Relaxed point defects in NbS3ClSe2W2 (Pm)

Each is one defect in a periodic cell, named by the atoms that it adds and removes. Nearby atoms may have rearranged, and its site needn't be the most stable one. Unless it was free, the lattice is the bulk crystal's, which may come from another functional.

One Nb vacancy (Cl12Nb11S36Se24W24, charge -2, atomic moments summing to 0.8 μB), relaxed in r2SCAN+rVV10:
107
Lattice="-11.233 0 0.0034 -5.6165 9.7358 0.0017 1.8777 0 -19.2079" pbc="T T T"
Nb -0.937 4.87 -19.151
Nb -6.546 8.119 -19.152
Nb 1.834 0.058 -19.121
Nb -0.975 1.621 -19.146
Nb -9.376 3.206 -19.122
Nb -3.774 3.317 -19.122
Nb -6.502 4.869 -19.128
Nb -9.341 6.457 -19.144
Nb -3.728 6.52 -19.148
Nb -12.11 8.115 -19.1
Nb -9.392 9.686 -19.103
S -0.037 0.009 -17.556
S -8.422 1.617 -17.61
S -2.861 1.628 -17.568
S -11.261 3.24 -17.566
S -5.618 3.232 -17.631
S -8.4 4.83 -17.562
S -2.795 4.911 -17.555
S -11.21 6.459 -17.556
S -5.592 6.518 -17.565
S -8.405 8.078 -17.561
S -14.019 8.16 -17.565
S -11.217 9.704 -17.564
Se -9.353 0.006 -14.507
Se -3.741 0.002 -14.51
Se -6.547 1.625 -14.508
Se -0.931 1.626 -14.509
Se -9.352 3.244 -14.508
Se -3.741 3.249 -14.51
Se -12.163 4.87 -14.503
Se -6.544 4.867 -14.511
Se -9.354 6.493 -14.505
Se -3.737 6.494 -14.506
Se -12.161 8.118 -14.507
Se -6.547 8.116 -14.505
W -5.609 0.004 -12.808
W 0.007 0.005 -12.81
W -8.417 1.628 -12.805
W -2.802 1.628 -12.809
W -11.225 3.25 -12.807
W -5.61 3.25 -12.808
W -8.415 4.871 -12.808
W -2.8 4.871 -12.807
W -11.227 6.496 -12.806
W -5.611 6.494 -12.809
W -14.032 8.12 -12.805
W -8.417 8.119 -12.805
S -9.355 0.005 -11.283
S -3.738 0.006 -11.285
S -6.542 1.628 -11.28
S -0.927 1.628 -11.285
S -3.739 3.25 -11.285
S -9.355 3.251 -11.283
S -12.158 4.872 -11.28
S -6.542 4.873 -11.282
S -9.354 6.494 -11.285
S -3.738 6.497 -11.286
S -12.159 8.118 -11.279
S -6.542 8.118 -11.281
Se -8.426 1.617 -8.196
Se -2.808 1.617 -8.198
Se -8.425 4.862 -8.196
Se -2.809 4.863 -8.199
Se -14.042 8.109 -8.195
Se -8.426 8.108 -8.198
S -11.23 3.239 -8
S -5.615 3.24 -8.002
S -11.231 6.486 -8
S -5.614 6.485 -8.002
S -11.232 9.731 -8
S -5.613 9.732 -8.002
W -6.553 1.617 -6.484
W -0.935 1.617 -6.486
W -9.359 3.238 -6.485
W -3.744 3.239 -6.49
W -12.168 4.861 -6.485
W -6.552 4.862 -6.485
W -9.359 6.484 -6.488
W -3.743 6.485 -6.49
W -12.169 8.108 -6.483
W -6.552 8.108 -6.487
W -14.976 9.731 -6.484
W -9.361 9.73 -6.488
S -8.421 1.617 -4.97
S -2.806 1.618 -4.975
S -8.422 4.863 -4.973
S -2.805 4.863 -4.977
S -14.039 8.108 -4.972
S -8.421 8.108 -4.975
Se -11.232 3.24 -4.776
Se -5.616 3.24 -4.778
Se -11.233 6.485 -4.779
Se -5.616 6.487 -4.781
Se -11.234 9.731 -4.776
Se -5.616 9.73 -4.778
Cl -1.909 0.011 -1.676
Cl -1.905 3.239 -1.664
Cl -7.472 3.288 -1.659
Cl -4.67 4.901 -1.675
Cl -13.098 6.479 -1.66
Cl -7.483 6.517 -1.676
Cl -10.297 8.092 -1.653
Cl -10.328 1.624 -1.637
Cl -4.733 1.622 -1.633
Cl -10.284 4.838 -1.645
Cl -4.662 8.151 -1.636
Cl -13.097 9.708 -1.627

One W vacancy (Cl12Nb12S36Se24W23, charge -2), relaxed in r2SCAN+rVV10:
107
Lattice="-11.233 0 0.0034 -5.6165 9.7358 0.0017 1.8777 0 -19.2079" pbc="T T T"
S -5.613 -0.001 -17.656
S -8.423 1.62 -17.655
S -2.806 1.621 -17.656
S -11.232 3.244 -17.656
S -5.614 3.242 -17.655
S -8.423 4.863 -17.656
S -2.806 4.867 -17.655
S -11.23 6.49 -17.655
S -5.613 6.487 -17.657
S -14.04 8.113 -17.655
S -8.423 8.11 -17.65
S -5.616 9.733 -17.657
Se -9.353 0.004 -14.453
Se -3.737 0.004 -14.452
Se -6.546 1.625 -14.454
Se -0.93 1.626 -14.453
Se -9.353 3.248 -14.453
Se -3.736 3.248 -14.452
Se -12.162 4.871 -14.451
Se -6.545 4.871 -14.454
Se -9.352 6.493 -14.452
Se -3.736 6.494 -14.453
Se -12.161 8.116 -14.452
Se -6.546 8.116 -14.453
W -5.61 0.005 -12.756
W 0.008 0.005 -12.758
W -8.418 1.627 -12.754
W -2.801 1.628 -12.754
W -11.224 3.25 -12.755
W -5.61 3.25 -12.757
W -8.416 4.872 -12.756
W -2.8 4.873 -12.755
W -11.225 6.496 -12.756
W -5.609 6.495 -12.757
W -14.032 8.119 -12.754
W -8.417 8.118 -12.754
S -9.354 0.006 -11.229
S -3.74 0.004 -11.23
S -6.543 1.627 -11.228
S -0.925 1.628 -11.229
S -9.354 3.249 -11.23
S -3.741 3.252 -11.229
S -12.157 4.873 -11.228
S -6.54 4.872 -11.228
S -9.354 6.494 -11.23
S -3.737 6.499 -11.231
S -12.157 8.118 -11.226
S -6.542 8.118 -11.229
Se -8.544 1.612 -8.198
Se -8.392 4.831 -8.156
Se -2.799 4.913 -8.157
Se -2.87 1.627 -8.149
Se -8.42 8.082 -8.144
Se -13.98 8.203 -8.101
S -11.271 3.241 -7.96
S -11.195 6.428 -7.968
S -5.577 6.519 -7.963
S -5.694 9.727 -7.987
S -5.622 3.247 -7.881
S -11.208 9.659 -7.914
W -9.468 0.094 -6.471
W -0.985 1.611 -6.457
W -9.382 3.243 -6.476
W -3.761 3.297 -6.445
W -12.176 4.86 -6.442
W -6.493 4.872 -6.447
W -9.339 6.439 -6.445
W -3.716 6.528 -6.441
W -12.027 8.068 -6.448
W -6.552 8.103 -6.447
W -9.344 9.716 -6.439
S -8.468 1.61 -5.009
S -8.391 4.816 -4.952
S -13.985 8.21 -4.991
S -2.846 1.63 -4.945
S -2.798 4.906 -4.924
S -8.415 8.081 -4.939
Se -11.251 3.227 -4.759
Se -0.06 0.006 -4.741
Se -5.611 3.236 -4.749
Se -11.195 6.433 -4.725
Se -5.585 6.51 -4.739
Se -11.194 9.678 -4.733
Cl -1.883 3.242 -1.751
Cl -10.295 1.619 -1.746
Cl -4.686 1.619 -1.744
Cl -7.493 3.241 -1.75
Cl -10.297 4.862 -1.74
Cl -4.685 4.859 -1.747
Cl -13.112 6.49 -1.746
Cl -7.497 6.484 -1.749
Cl -10.302 8.113 -1.743
Cl -4.681 8.111 -1.744
Cl -13.108 9.734 -1.748
Cl -7.501 9.731 -1.747
Nb -0.005 0 -0.038
Nb -8.428 1.621 -0.034
Nb -2.815 1.621 -0.035
Nb -11.238 3.24 -0.035
Nb -5.62 3.245 -0.035
Nb -8.427 4.863 -0.032
Nb -2.815 4.867 -0.034
Nb -11.233 6.49 -0.031
Nb -5.618 6.486 -0.036
Nb -14.043 8.115 -0.031
Nb -8.433 8.109 -0.032
Nb -11.235 9.731 -0.033

One W vacancy (Cl12Nb12S36Se24W23, charge -1, atomic moments summing to 0.9 μB), relaxed in r2SCAN+rVV10:
107
Lattice="-11.233 0 0.0034 -5.6165 9.7358 0.0017 1.8777 0 -19.2079" pbc="T T T"
S -5.613 -0.001 -17.645
S -8.423 1.621 -17.645
S -2.806 1.621 -17.645
S -11.231 3.244 -17.644
S -5.613 3.242 -17.645
S -8.422 4.864 -17.646
S -2.806 4.867 -17.644
S -11.229 6.49 -17.644
S -5.613 6.488 -17.646
S -14.038 8.113 -17.644
S -8.422 8.111 -17.642
S -5.615 9.734 -17.646
Se -9.353 0.004 -14.451
Se -6.546 1.625 -14.452
Se -0.93 1.626 -14.451
Se -9.353 3.248 -14.45
Se -6.545 4.871 -14.452
Se -3.736 6.494 -14.451
Se -6.546 8.116 -14.45
Se -3.736 0.004 -14.45
Se -3.736 3.248 -14.45
Se -12.162 4.871 -14.449
Se -9.352 6.494 -14.449
Se -12.161 8.116 -14.45
W -5.61 0.005 -12.754
W 0.008 0.005 -12.756
W -8.417 1.628 -12.753
W -2.801 1.628 -12.752
W -11.225 3.25 -12.753
W -5.609 3.25 -12.755
W -8.415 4.872 -12.753
W -2.8 4.873 -12.753
W -11.225 6.496 -12.753
W -5.609 6.495 -12.755
W -14.031 8.119 -12.752
W -8.417 8.118 -12.751
S -9.354 0.006 -11.231
S -3.74 0.004 -11.23
S -6.543 1.628 -11.227
S -0.925 1.628 -11.229
S -9.354 3.249 -11.23
S -3.741 3.252 -11.228
S -12.157 4.873 -11.226
S -6.54 4.872 -11.227
S -9.354 6.493 -11.23
S -3.737 6.499 -11.231
S -12.157 8.118 -11.225
S -6.541 8.118 -11.228
Se -8.521 1.635 -8.186
Se -2.866 1.621 -8.158
Se -8.393 4.818 -8.156
Se -2.791 4.918 -8.172
Se -8.415 8.074 -8.169
Se -13.998 8.192 -8.129
S -0.051 0 -7.988
S -11.286 3.244 -7.968
S -11.204 6.431 -7.973
S -5.575 6.514 -7.98
S -11.209 9.652 -7.956
S -5.59 3.259 -7.925
W -9.443 0.069 -6.456
W -0.983 1.615 -6.463
W -9.402 3.215 -6.491
W -3.76 3.305 -6.472
W -6.48 4.874 -6.454
W -9.338 6.443 -6.461
W -3.717 6.525 -6.453
W -12.061 8.082 -6.481
W -6.548 8.101 -6.465
W -9.354 9.689 -6.452
W -12.18 4.862 -6.444
S -8.485 1.6 -4.984
S -2.858 1.624 -4.969
S -8.393 4.812 -4.976
S -8.406 8.07 -4.954
S -13.988 8.189 -4.985
S -2.806 4.9 -4.933
Se -11.26 3.228 -4.757
Se -5.627 3.257 -4.756
Se -5.583 6.516 -4.75
Se -11.188 9.716 -4.771
Se -5.678 9.734 -4.752
Se -11.201 6.461 -4.745
Cl -10.297 1.618 -1.734
Cl -4.685 1.62 -1.734
Cl -7.494 3.24 -1.738
Cl -1.882 3.242 -1.74
Cl -10.297 4.863 -1.732
Cl -4.683 4.863 -1.732
Cl -13.112 6.489 -1.737
Cl -7.496 6.485 -1.739
Cl -10.299 8.111 -1.73
Cl -4.681 8.111 -1.734
Cl -13.109 9.734 -1.738
Cl -7.5 9.732 -1.737
Nb -0.004 0 -0.026
Nb -8.427 1.62 -0.023
Nb -2.814 1.621 -0.023
Nb -11.237 3.241 -0.024
Nb -5.62 3.245 -0.024
Nb -8.426 4.864 -0.022
Nb -2.813 4.867 -0.023
Nb -11.234 6.489 -0.022
Nb -5.618 6.488 -0.024
Nb -14.042 8.114 -0.021
Nb -8.43 8.109 -0.021
Nb -11.235 9.733 -0.023

One W vacancy (Cl12Nb12S36Se24W23, charge -3, atomic moments summing to 0.8 μB), relaxed in r2SCAN+rVV10:
107
Lattice="-11.233 0 0.0034 -5.6165 9.7358 0.0017 1.8777 0 -19.2079" pbc="T T T"
S -8.422 1.621 -17.661
S -2.805 1.621 -17.662
S -11.233 3.245 -17.661
S -5.613 3.243 -17.661
S -8.423 4.863 -17.66
S -2.806 4.866 -17.657
S -11.23 6.489 -17.662
S -5.61 6.488 -17.663
S -14.04 8.112 -17.662
S -8.422 8.111 -17.654
S -11.229 9.734 -17.659
S -5.616 9.733 -17.661
Se -9.353 0.004 -14.454
Se -3.736 0.004 -14.453
Se -6.546 1.626 -14.455
Se -0.93 1.626 -14.453
Se -9.353 3.248 -14.454
Se -3.737 3.248 -14.453
Se -12.162 4.871 -14.452
Se -6.545 4.871 -14.454
Se -9.352 6.494 -14.453
Se -3.736 6.494 -14.453
Se -12.162 8.117 -14.453
Se -6.546 8.117 -14.453
W -5.609 0.005 -12.756
W 0.009 0.005 -12.758
W -8.418 1.627 -12.754
W -2.802 1.628 -12.753
W -11.223 3.25 -12.754
W -5.609 3.25 -12.756
W -8.416 4.871 -12.755
W -2.801 4.872 -12.755
W -11.224 6.496 -12.756
W -5.608 6.495 -12.757
W -14.032 8.12 -12.753
W -8.417 8.118 -12.754
S -9.354 0.008 -11.226
S -3.741 0.004 -11.228
S -6.543 1.628 -11.227
S -0.924 1.628 -11.227
S -9.354 3.248 -11.227
S -3.742 3.252 -11.227
S -12.157 4.874 -11.227
S -6.54 4.872 -11.226
S -9.354 6.494 -11.228
S -3.737 6.499 -11.23
S -12.157 8.119 -11.224
S -6.542 8.118 -11.228
Se -8.539 1.62 -8.185
Se -2.876 1.625 -8.139
Se -8.389 4.826 -8.144
Se -2.8 4.912 -8.15
Se -8.414 8.074 -8.145
Se -13.986 8.193 -8.103
S -11.284 3.244 -7.962
S -11.196 6.433 -7.962
S -5.578 6.52 -7.957
S -5.69 9.728 -7.981
S -5.613 3.259 -7.872
S -11.209 9.672 -7.887
W -9.462 0.075 -6.464
W -0.987 1.611 -6.453
W -9.405 3.233 -6.468
W -3.747 3.298 -6.436
W -12.179 4.863 -6.437
W -6.499 4.886 -6.439
W -9.339 6.439 -6.44
W -3.717 6.529 -6.438
W -12.048 8.064 -6.439
W -6.548 8.102 -6.441
W -9.341 9.691 -6.431
S -8.454 1.617 -5.026
S -13.991 8.201 -4.977
S -2.849 1.625 -4.944
S -8.392 4.811 -4.95
S -2.797 4.907 -4.92
S -8.406 8.069 -4.925
Se -0.056 0.007 -4.737
Se -11.263 3.228 -4.749
Se -5.604 3.248 -4.735
Se -11.196 6.438 -4.721
Se -5.585 6.511 -4.733
Se -11.19 9.69 -4.738
Cl -10.293 1.619 -1.755
Cl -4.684 1.62 -1.754
Cl -7.492 3.244 -1.759
Cl -1.884 3.243 -1.759
Cl -4.688 4.852 -1.763
Cl -13.113 6.489 -1.754
Cl -7.496 6.484 -1.756
Cl -10.303 8.117 -1.756
Cl -4.68 8.11 -1.752
Cl -13.107 9.733 -1.76
Cl -7.5 9.731 -1.755
Cl -10.297 4.863 -1.747
Nb -0.005 0 -0.042
Nb -8.425 1.62 -0.039
Nb -2.813 1.62 -0.04
Nb -11.238 3.241 -0.039
Nb -5.618 3.247 -0.042
Nb -8.427 4.864 -0.036
Nb -2.82 4.867 -0.041
Nb -11.231 6.491 -0.036
Nb -5.614 6.482 -0.042
Nb -14.042 8.114 -0.036
Nb -8.434 8.11 -0.036
Nb -11.236 9.731 -0.039

One interstitial Nb atom (Cl12Nb13S36Se24W24, charge +1, atomic moments summing to 1.7 μB), loosely relaxed in r2SCAN+rVV10:
109
Lattice="-11.233 0 0.0034 -5.6165 9.7358 0.0017 1.8777 0 -19.2079" pbc="T T T"
Nb -0.96 1.653 -19.202
Nb -6.57 4.773 -19.198
Nb -3.714 6.442 -19.152
Nb -14.953 9.7 -19.123
Nb -6.407 8.082 -18.935
S -8.389 1.614 -17.599
S -2.82 1.63 -17.626
S -5.606 3.155 -17.629
S -11.232 3.279 -17.633
S -8.43 4.81 -17.619
S -2.769 4.816 -17.606
S -11.166 6.457 -17.628
S -13.873 8.065 -17.618
S -8.401 8.089 -17.568
S -11.171 9.708 -17.619
S -0.016 0.23 -17.52
S -5.616 6.214 -17.541
Nb -4.69 8.091 -16.434
Se -9.391 0.005 -14.395
Se -3.768 0.024 -14.422
Se -0.957 1.648 -14.415
Se -6.562 1.652 -14.426
Se -9.374 3.279 -14.425
Se -3.76 3.26 -14.426
Se -12.18 4.887 -14.426
Se -6.571 4.893 -14.409
Se -9.385 6.512 -14.419
Se -3.772 6.53 -14.384
Se -12.186 8.137 -14.412
Se -6.563 8.137 -14.387
W -5.636 0.029 -12.724
W -0.028 0.038 -12.697
W -2.826 1.646 -12.722
W -8.432 1.662 -12.729
W -11.246 3.271 -12.725
W -5.629 3.273 -12.725
W -8.441 4.897 -12.72
W -2.814 4.876 -12.728
W -11.253 6.513 -12.722
W -5.646 6.506 -12.691
W -14.041 8.142 -12.691
W -8.462 8.138 -12.716
S -9.373 0.041 -11.193
S -3.77 0.027 -11.197
S -6.567 1.655 -11.198
S -0.956 1.664 -11.187
S -9.375 3.272 -11.2
S -3.758 3.27 -11.2
S -12.182 4.887 -11.196
S -6.573 4.88 -11.182
S -9.387 6.516 -11.194
S -3.754 6.503 -11.195
S -12.166 8.14 -11.182
S -6.583 8.142 -11.185
Se -8.424 1.627 -8.157
Se -2.807 1.627 -8.16
Se -8.424 4.872 -8.158
Se -2.807 4.872 -8.159
Se -14.041 8.117 -8.156
Se -8.424 8.117 -8.159
S -5.611 0.004 -7.968
S 0.005 0.004 -7.97
S -11.227 3.249 -7.966
S -5.611 3.249 -7.968
S -11.228 6.495 -7.967
S -5.611 6.495 -7.968
W -9.358 0.003 -6.452
W -3.74 0.003 -6.456
W -6.549 1.625 -6.454
W -0.933 1.625 -6.457
W -9.356 3.249 -6.453
W -3.74 3.248 -6.455
W -12.165 4.871 -6.453
W -6.549 4.872 -6.455
W -9.357 6.494 -6.454
W -3.742 6.494 -6.454
W -12.166 8.116 -6.452
W -6.55 8.116 -6.455
S -8.418 1.626 -4.943
S -2.801 1.625 -4.944
S -8.417 4.873 -4.943
S -2.802 4.872 -4.944
S -14.035 8.117 -4.941
S -8.418 8.117 -4.943
Se -5.613 0.004 -4.756
Se -0.001 0.003 -4.754
Se -11.23 3.248 -4.754
Se -5.614 3.249 -4.756
Se -11.229 6.494 -4.754
Se -5.617 6.495 -4.753
Cl -10.307 1.561 -1.697
Cl -4.663 1.6 -1.727
Cl -7.497 3.2 -1.734
Cl -1.876 3.223 -1.729
Cl -10.284 4.827 -1.725
Cl -4.687 4.86 -1.718
Cl -13.072 6.472 -1.734
Cl -10.286 8.087 -1.736
Cl -4.664 8.083 -1.679
Cl -13.076 9.697 -1.737
Cl -7.502 6.491 -1.619
Cl -7.49 9.657 -1.603
Nb -8.407 1.567 -0.008
Nb -11.229 3.219 -0.002
Nb -5.614 3.218 -0.014
Nb -14.026 4.865 -0.016
Nb -11.188 6.466 -0.005
Nb -13.959 8.085 0.002
Nb -11.199 9.709 -0.007

One interstitial Nb atom (Cl12Nb13S36Se24W24, charge +3), relaxed in r2SCAN+rVV10:
109
Lattice="-11.233 0 0.0034 -5.6165 9.7358 0.0017 1.8777 0 -19.2079" pbc="T T T"
Nb -3.861 0.006 -19.131
Nb 1.757 0.005 -19.132
Nb -6.666 1.629 -19.131
Nb -1.049 1.629 -19.132
Nb -9.476 3.25 -19.13
Nb -3.86 3.252 -19.132
Nb -6.666 4.875 -19.13
Nb -1.049 4.874 -19.133
Nb -9.477 6.496 -19.129
Nb -3.86 6.497 -19.131
Nb -12.283 8.119 -19.129
Nb -6.666 8.119 -19.129
S -5.733 0.008 -17.553
S -0.115 0.008 -17.553
S -8.539 1.63 -17.552
S -2.924 1.63 -17.554
S -11.347 3.254 -17.551
S -5.731 3.253 -17.553
S -8.54 4.876 -17.553
S -2.922 4.875 -17.554
S -11.349 6.498 -17.551
S -5.731 6.498 -17.551
S -8.541 8.121 -17.552
S -14.155 8.121 -17.549
Se -9.514 0.028 -14.506
Se -3.927 0.036 -14.519
Se -6.733 1.655 -14.498
Se -1.115 1.673 -14.534
Se -9.523 3.263 -14.496
Se -3.911 3.281 -14.496
Se -12.354 4.894 -14.495
Se -6.723 4.887 -14.516
Se -9.547 6.502 -14.518
Se -3.9 6.515 -14.491
Se -12.338 8.14 -14.5
Se -6.744 8.136 -14.521
W -0.177 0.063 -12.861
W -5.787 0.036 -12.808
W -2.973 1.648 -12.812
W -8.592 1.651 -12.788
W -11.398 3.274 -12.808
W -5.784 3.275 -12.803
W -8.59 4.9 -12.808
W -2.974 4.888 -12.783
W -11.404 6.513 -12.804
W -5.791 6.503 -12.831
W -14.201 8.149 -12.801
W -8.644 8.135 -12.826
S -6.75 8.174 -11.382
S -3.922 0.032 -11.289
S -6.71 1.655 -11.279
S -1.097 1.652 -11.299
S -9.525 3.281 -11.28
S -3.91 3.256 -11.276
S -12.319 4.888 -11.277
S -6.718 4.896 -11.291
S -9.539 6.513 -11.281
S -3.922 6.552 -11.251
S -12.32 8.145 -11.283
S -15.183 9.734 -11.251
Nb -5.292 8.032 -9.51
Se -8.114 8.082 -8.286
Se -8.157 1.608 -8.183
Se -2.571 1.617 -8.209
Se -8.19 4.804 -8.2
Se -2.547 4.829 -8.193
Se -13.806 8.094 -8.224
S 0.304 0.099 -7.964
S -10.984 3.233 -7.984
S -5.363 3.183 -7.985
S -10.969 6.46 -8.012
S -10.971 9.702 -8.006
S -5.361 6.306 -7.931
W -6.289 1.578 -6.474
W -0.725 1.634 -6.465
W -9.114 3.212 -6.47
W -3.491 3.214 -6.475
W -11.905 4.849 -6.479
W -6.342 4.762 -6.453
W -3.467 6.446 -6.475
W -9.081 6.459 -6.521
W -11.91 8.076 -6.497
W -6.238 8.082 -6.535
W -14.686 9.724 -6.462
W -9.081 9.708 -6.514
S -2.574 1.581 -4.961
S -8.199 4.847 -4.955
S -2.538 4.841 -4.962
S -13.77 8.08 -4.965
S -8.118 8.085 -5.036
S -8.153 1.597 -4.948
Se -10.991 3.233 -4.759
Se -5.368 6.446 -4.793
Se -10.95 6.479 -4.797
Se -10.952 9.68 -4.795
Se -5.36 9.711 -4.791
Se -5.357 3.184 -4.748
Cl -7.61 0.004 -1.642
Cl -1.993 0.003 -1.642
Cl -10.414 1.624 -1.632
Cl -4.798 1.624 -1.631
Cl -1.994 3.248 -1.644
Cl -7.61 3.25 -1.643
Cl -10.415 4.872 -1.63
Cl -4.798 4.872 -1.633
Cl -13.226 6.494 -1.641
Cl -7.609 6.496 -1.642
Cl -10.414 8.116 -1.63
Cl -4.799 8.116 -1.633

One interstitial Nb atom (Cl12Nb13S36Se24W24, charge -1), relaxed in r2SCAN+rVV10:
109
Lattice="-11.233 0 0.0034 -5.6165 9.7358 0.0017 1.8777 0 -19.2079" pbc="T T T"
Nb -6.591 4.792 -19.194
Nb -3.76 6.501 -19.113
Nb -6.514 8.1 -19.092
Nb -3.767 9.686 -19.098
S -0.094 0.159 -17.61
S -8.426 1.62 -17.606
S -2.841 1.659 -17.627
S -5.63 3.186 -17.628
S -11.261 3.285 -17.621
S -8.461 4.825 -17.626
S -2.805 4.854 -17.607
S -5.703 6.314 -17.63
S -11.182 6.477 -17.627
S -13.856 8.098 -17.624
S -8.43 8.11 -17.605
S -11.185 9.732 -17.623
Nb -4.68 8.089 -16.499
Se -3.736 0.009 -14.451
Se -6.539 1.64 -14.451
Se -3.73 3.253 -14.453
Se -12.157 4.877 -14.451
Se -9.352 6.503 -14.45
Se -0.924 1.632 -14.442
Se -9.344 3.263 -14.447
Se -6.537 4.889 -14.435
Se -3.759 6.539 -14.426
Se -12.162 8.125 -14.437
Se -6.498 8.122 -14.426
Se -14.987 9.712 -14.427
W -2.789 4.871 -12.751
W -5.607 0.016 -12.749
W 0.003 0.034 -12.709
W -8.406 1.644 -12.746
W -2.793 1.634 -12.748
W -11.22 3.258 -12.749
W -5.601 3.264 -12.747
W -8.409 4.888 -12.743
W -11.223 6.505 -12.748
W -5.617 6.487 -12.7
W -14.007 8.132 -12.704
W -8.424 8.125 -12.745
S -9.344 0.027 -11.208
S -3.736 0.014 -11.226
S -6.536 1.642 -11.222
S -0.931 1.66 -11.204
S -9.348 3.262 -11.225
S -3.73 3.258 -11.226
S -12.152 4.88 -11.222
S -6.548 4.86 -11.197
S -9.354 6.507 -11.222
S -3.722 6.493 -11.213
S -12.128 8.129 -11.202
S -6.552 8.132 -11.206
Se -8.422 1.618 -8.188
Se -2.806 1.619 -8.191
Se -8.422 4.862 -8.189
Se -2.806 4.862 -8.188
Se -14.039 8.108 -8.187
Se -8.42 8.108 -8.189
S -11.226 3.241 -7.994
S -5.609 3.24 -7.996
S -11.226 6.485 -7.994
S -5.611 6.487 -7.996
S -11.227 9.731 -7.993
S -5.61 9.73 -7.997
W -6.548 1.618 -6.48
W -0.931 1.616 -6.484
W -9.355 3.239 -6.482
W -3.74 3.239 -6.482
W -12.164 4.862 -6.478
W -6.547 4.863 -6.482
W -9.354 6.486 -6.483
W -3.741 6.485 -6.483
W -12.165 8.107 -6.48
W -6.548 8.108 -6.48
W -14.973 9.73 -6.48
W -9.354 9.729 -6.483
S -8.418 1.617 -4.969
S -2.8 1.616 -4.971
S -8.416 4.864 -4.97
S -2.802 4.864 -4.97
S -14.034 8.108 -4.968
S -8.417 8.108 -4.968
Se -11.228 3.238 -4.777
Se -5.613 3.242 -4.778
Se -11.227 6.486 -4.777
Se -5.614 6.487 -4.776
Se -11.227 9.73 -4.777
Se -5.613 9.73 -4.775
Cl -4.682 1.633 -1.761
Cl -7.515 3.22 -1.764
Cl -1.908 3.246 -1.769
Cl -10.313 4.841 -1.755
Cl -4.693 4.873 -1.753
Cl -13.102 6.496 -1.763
Cl -13.098 9.718 -1.767
Cl -10.322 1.59 -1.73
Cl -7.501 6.487 -1.702
Cl -10.284 8.108 -1.743
Cl -4.702 8.105 -1.698
Cl -7.491 9.705 -1.684
Nb -5.614 0.013 -0.018
Nb -8.424 1.592 -0.013
Nb -2.858 1.683 0
Nb -11.271 3.236 -0.009
Nb -5.637 3.243 -0.025
Nb -14.04 4.877 -0.018
Nb -11.227 6.477 -0.021
Nb -13.972 8.104 0.004

One interstitial Nb atom (Cl12Nb13S36Se24W24, charge -3), loosely relaxed in r2SCAN+rVV10:
109
Lattice="-11.233 0 0.0034 -5.6165 9.7358 0.0017 1.8777 0 -19.2079" pbc="T T T"
S -5.629 0.011 -17.641
S -8.438 1.617 -17.64
S -2.822 1.638 -17.646
S -11.235 3.259 -17.64
S -5.636 3.256 -17.647
S -8.425 4.877 -17.645
S -2.828 4.881 -17.649
S -11.238 6.504 -17.644
S -5.63 6.484 -17.627
S -14.057 8.109 -17.648
S -8.42 8.123 -17.647
S -5.626 9.73 -17.649
Se -3.767 0.015 -14.55
Se -12.224 4.853 -14.558
Se -9.388 0.037 -14.505
Se -0.947 1.612 -14.549
Se -6.578 1.652 -14.506
Se -3.774 3.243 -14.511
Se -9.365 3.263 -14.514
Se -9.473 6.544 -14.519
Se -3.769 6.5 -14.538
Se -12.234 8.158 -14.545
Se -6.6 8.019 -14.351
Se -6.632 4.912 -14.239
W -11.357 6.509 -12.859
W -5.625 0.03 -12.828
W -0.012 0.039 -12.825
W -2.792 1.607 -12.838
W -8.431 1.653 -12.788
W -11.257 3.242 -12.842
W -5.574 3.181 -12.756
W -2.818 4.906 -12.82
W -14.076 8.124 -12.82
W -8.605 8.152 -12.755
W -8.679 5.003 -12.749
W -5.404 6.462 -12.631
S -9.38 0.031 -11.293
S -6.574 1.596 -11.261
S -0.937 1.642 -11.297
S -3.652 3.194 -11.3
S -9.422 3.266 -11.276
S -12.203 4.847 -11.308
S -12.227 8.165 -11.313
S -3.795 0.065 -11.242
S -3.572 6.528 -11.176
S -9.689 6.607 -11.236
S -6.499 8.194 -11.2
S -5.974 4.709 -10.966
Nb -7.543 6.261 -10.439
Se -8.395 1.61 -8.201
Se -2.781 1.612 -8.194
Se -8.347 4.925 -8.222
Se -2.768 4.855 -8.187
Se -8.371 8.041 -8.236
Se -14.001 8.107 -8.191
S -5.576 0.003 -7.982
S -11.191 3.228 -7.992
S -5.578 3.232 -7.968
S -11.193 6.488 -7.984
S -5.604 6.478 -8
S -5.583 9.721 -7.995
W -6.545 1.622 -6.467
W -0.911 1.6 -6.48
W -9.307 3.236 -6.482
W -3.704 3.239 -6.47
W -12.119 4.857 -6.476
W -6.512 4.868 -6.453
W -9.318 6.49 -6.464
W -3.711 6.485 -6.483
W -12.128 8.109 -6.471
W -6.526 8.094 -6.476
W -14.945 9.72 -6.476
W -9.307 9.714 -6.47
S -8.404 1.616 -4.957
S -2.772 1.609 -4.962
S -8.388 4.862 -4.954
S -2.761 4.869 -4.968
S -14.002 8.102 -4.964
S -8.382 8.101 -4.944
Se -5.574 0.003 -4.776
Se -11.186 3.228 -4.782
Se -5.576 3.23 -4.76
Se -11.205 6.485 -4.76
Se -5.577 6.491 -4.759
Se -5.582 9.727 -4.772
Cl -7.517 0.004 -1.758
Cl -10.312 1.62 -1.761
Cl -7.513 3.249 -1.774
Cl -10.308 4.872 -1.752
Cl -4.709 4.872 -1.751
Cl -7.516 6.48 -1.807
Cl -4.701 8.112 -1.762
Cl -7.508 9.73 -1.756
Cl -4.696 1.623 -1.726
Cl -1.888 3.248 -1.733
Cl -13.131 6.494 -1.74
Cl -10.304 8.11 -1.741
Nb -5.641 0.007 -0.009
Nb -8.451 1.63 -0.025
Nb -2.82 1.625 -0.007
Nb -11.23 3.243 -0.013
Nb -5.649 3.258 -0.024
Nb -8.43 4.884 -0.036
Nb -2.831 4.882 -0.01
Nb -11.242 6.495 -0.019
Nb -5.666 6.495 -0.03
Nb -14.062 8.123 -0.018
Nb -8.416 8.085 -0.024
Nb -5.63 9.732 -0.031
